Relaxed surfaces of Ta4N5 (I4/m)

Miller indices refer to the conventional cell with roughly a = 6.9 Å, c = 4.3 Å. A slab's termination, or an adsorbate's site, needn't be the most stable one. Unless it was free, the lattice is the bulk crystal's, which may come from another functional.

A (100) slab (30 N and 24 Ta atoms), relaxed in r2SCAN:
54
Lattice="4.2672 0 0 0 13.7239 0 0 0 25.1929" pbc="T T F"
N 0 0.2 7.607
N 2.134 8.939 8.023
N 2.134 2.222 8.127
Ta 0 2.017 8.276
Ta 0 8.941 8.35
N 0 4.191 8.594
N 0 10.92 8.702
Ta 2.134 10.829 9.042
Ta 2.134 4.092 9.075
Ta 0 12.951 9.177
N 2.134 6.211 9.437
Ta 0 6.036 9.517
N 2.134 12.98 9.602
Ta 2.134 8.249 10.14
N 0 1.238 10.163
Ta 2.134 1.452 10.219
N 0 8.239 10.243
N 2.134 3.423 10.909
N 2.134 10.288 10.926
N 0 5.585 11.536
N 0 12.443 11.523
Ta 2.134 5.43 11.599
Ta 2.134 12.296 11.646
N 2.134 7.463 12.229
N 2.134 0.581 12.287
Ta 0 0.755 12.346
Ta 0 7.635 12.322
Ta 2.134 2.676 12.847
N 0 2.85 12.906
Ta 2.134 9.52 12.871
N 0 9.692 12.964
Ta 0 4.859 13.547
Ta 0 11.724 13.594
N 2.134 4.712 13.67
N 2.134 11.57 13.657
N 0 0.008 14.284
N 0 6.867 14.267
N 2.134 8.916 14.95
Ta 0 1.979 14.974
N 2.134 2.193 15.03
Ta 0 8.906 15.053
N 0 4.175 15.591
Ta 2.134 11.119 15.676
N 0 10.944 15.756
Ta 2.134 4.204 16.016
Ta 0 13.063 16.118
Ta 0 6.326 16.151
N 2.134 6.235 16.491
N 2.134 12.964 16.599
Ta 2.134 8.214 16.843
Ta 2.134 1.414 16.917
N 0 1.209 17.066
N 0 8.216 17.17
N 2.134 3.231 17.586

A (100) slab (15 N and 12 Ta atoms), relaxed in r2SCAN with the first 9 atoms held:
27
Lattice="4.2672 0 0 0 6.8619 0 0 0 24.5644" pbc="T T F"
N 2.134 3.431 10.881
N 0 5.548 11.509
Ta 2.134 5.374 11.605
N 2.134 0.629 12.195
Ta 0 0.724 12.369
Ta 2.134 2.707 12.824
N 0 2.802 12.998
Ta 0 4.919 13.588
N 2.134 4.745 13.683
N 0 0.2 7.594
N 2.134 2.204 8.074
Ta 0 2.028 8.245
N 0 4.116 8.646
Ta 2.134 4.062 9.016
Ta 0 6.121 9.175
N 2.134 6.182 9.584
Ta 2.134 1.433 10.148
N 0 1.307 10.171
N 0 0.029 14.29
N 2.134 2.053 14.921
Ta 0 2.051 15.076
N 0 4.132 15.701
Ta 2.134 4.235 15.696
Ta 0 6.259 16.162
N 2.134 6.132 16.58
Ta 2.134 1.341 16.81
N 0 1.314 17.134

A (101) slab (15 N and 12 Ta atoms), relaxed in r2SCAN:
27
Lattice="5.3005 0 0 0.8588 5.2305 0 0 0 25.1071" pbc="T T F"
N 3.654 4.697 7.569
Ta 5.322 3.649 8.125
N 1.728 2.405 8.162
Ta 3.265 1.12 8.574
N 5.193 0.038 8.89
Ta 2.525 4.15 9.24
N 4.379 2.877 9.65
Ta 0.801 1.538 9.97
N 2.692 0.528 10.419
N 1.8 3.199 11.096
Ta 3.685 2.189 11.497
N 5.374 0.899 11.89
Ta 2.714 4.898 12.109
N 4.442 3.772 12.554
Ta 0.869 2.645 12.998
N 2.651 1.414 13.217
Ta 4.34 0.124 13.611
N 1.782 4.344 14.011
N 5.333 1.785 14.688
Ta 1.923 0.775 15.137
N 4.505 4.667 15.457
Ta 1.058 3.394 15.867
N 2.831 2.275 16.217
Ta 4.76 1.193 16.533
N 1.854 5.139 16.945
Ta 3.562 3.895 16.982
N 5.229 2.847 17.538

A (301) slab (30 N and 24 Ta atoms), relaxed in r2SCAN with the first 21 atoms held:
54
Lattice="6.8619 0 0 3.431 7.2623 0 0 0 27.9038" pbc="T T F"
Ta 4.155 6.344 11.632
N 6.862 3.761 11.936
Ta 2.707 1.177 12.239
N 8.979 5.938 12.39
Ta 4.919 3.419 12.574
N 0.629 0.88 12.794
N 2.802 3.14 13.094
Ta 5.374 0.602 13.314
N 4.745 5.344 13.498
Ta 7.586 2.843 13.648
N 3.431 0.26 13.952
Ta 2.707 4.938 14.255
N 5.548 2.437 14.406
Ta 4.919 7.18 14.59
N 7.49 4.641 14.81
N 9.664 6.901 15.11
Ta 5.374 4.363 15.33
N 1.314 1.843 15.514
Ta 7.586 6.604 15.664
N 3.431 4.02 15.968
Ta 6.138 1.437 16.271
N 1.149 1.272 7.702
N 3.219 3.484 8.039
Ta 6.198 1.051 8.495
Ta 8.293 3.193 8.62
N 4.128 0.654 8.714
N 6.166 2.934 9.082
Ta 2.19 0.404 9.222
Ta 4.112 2.717 9.491
N 8.102 5.083 9.469
N 6.874 0.037 9.96
Ta 6.144 4.676 10.236
N 2.114 2.213 10.28
Ta 8.256 6.818 10.522
N 4.074 4.387 10.819
N 6.228 6.616 11.161
Ta 1.945 4.103 11.344
N 4.701 1.589 11.499
N 5.557 6.241 16.408
Ta 8.296 3.685 16.603
N 4.101 1.141 16.837
N 6.149 3.384 17.138
Ta 2.019 1.058 17.461
N 8.263 5.638 17.487
Ta 4.032 3.114 17.648
N 6.81 0.518 17.967
Ta 6.105 5.293 18.122
N 1.992 2.748 18.535
Ta 4.537 0.034 18.778
N 4.105 4.902 18.813
Ta 8.936 4.678 19.124
N 6.047 7.17 19.305
Ta 4.038 6.786 19.451
N 9.081 6.5 20.258

A (231) slab (30 N and 24 Ta atoms), relaxed in r2SCAN:
54
Lattice="5.3005 0 0 -1.0064 10.9045 0 0 0 24.9511" pbc="T T F"
N 4.526 1.644 7.547
N 3.648 4.529 7.923
Ta 1.052 8.47 7.924
N 2.595 7.371 8.033
Ta 0.78 0.624 8.232
N 1.574 10.313 8.318
Ta -0.146 3.337 8.455
Ta 4.134 6.315 8.52
N 1.715 2.266 8.769
N 0.809 5.168 9.207
Ta 3.401 1.064 9.263
N -0.076 7.975 9.535
Ta 2.533 3.936 9.692
N 4.215 10.895 9.835
Ta 1.817 6.904 10.012
N 4.423 2.889 10.184
Ta 0.683 9.847 10.368
N 3.575 5.734 10.486
N 2.464 8.664 11.003
Ta 0.056 4.633 11.169
N 2.657 0.597 11.299
Ta 4.295 7.569 11.379
N 1.689 3.513 11.632
Ta 3.513 10.351 11.691
N 0.816 6.431 11.94
Ta 3.406 2.45 11.959
N -0.039 9.254 12.364
N -0.109 1.241 12.587
N 4.337 4.063 13.011
Ta 1.747 8.044 12.992
Ta 1.64 0.143 13.261
N 3.464 6.981 13.319
Ta 0.858 2.926 13.572
N 2.496 9.898 13.652
Ta -0.204 5.861 13.782
N 2.689 1.831 13.948
N 1.578 4.76 14.465
Ta 4.47 0.647 14.583
N 0.73 7.606 14.767
Ta 3.336 3.59 14.939
N -0.069 10.504 15.116
Ta 2.62 6.559 15.259
N -0.071 2.52 15.416
N 4.344 5.327 15.744
Ta 1.752 9.431 15.688
N 3.438 8.229 16.182
Ta 1.019 4.179 16.432
Ta -0.002 7.157 16.496
N 3.578 0.182 16.633
Ta 4.373 9.871 16.719
N 2.558 3.124 16.919
Ta 4.101 2.025 17.027
N 1.505 5.966 17.029
N 0.627 8.85 17.404
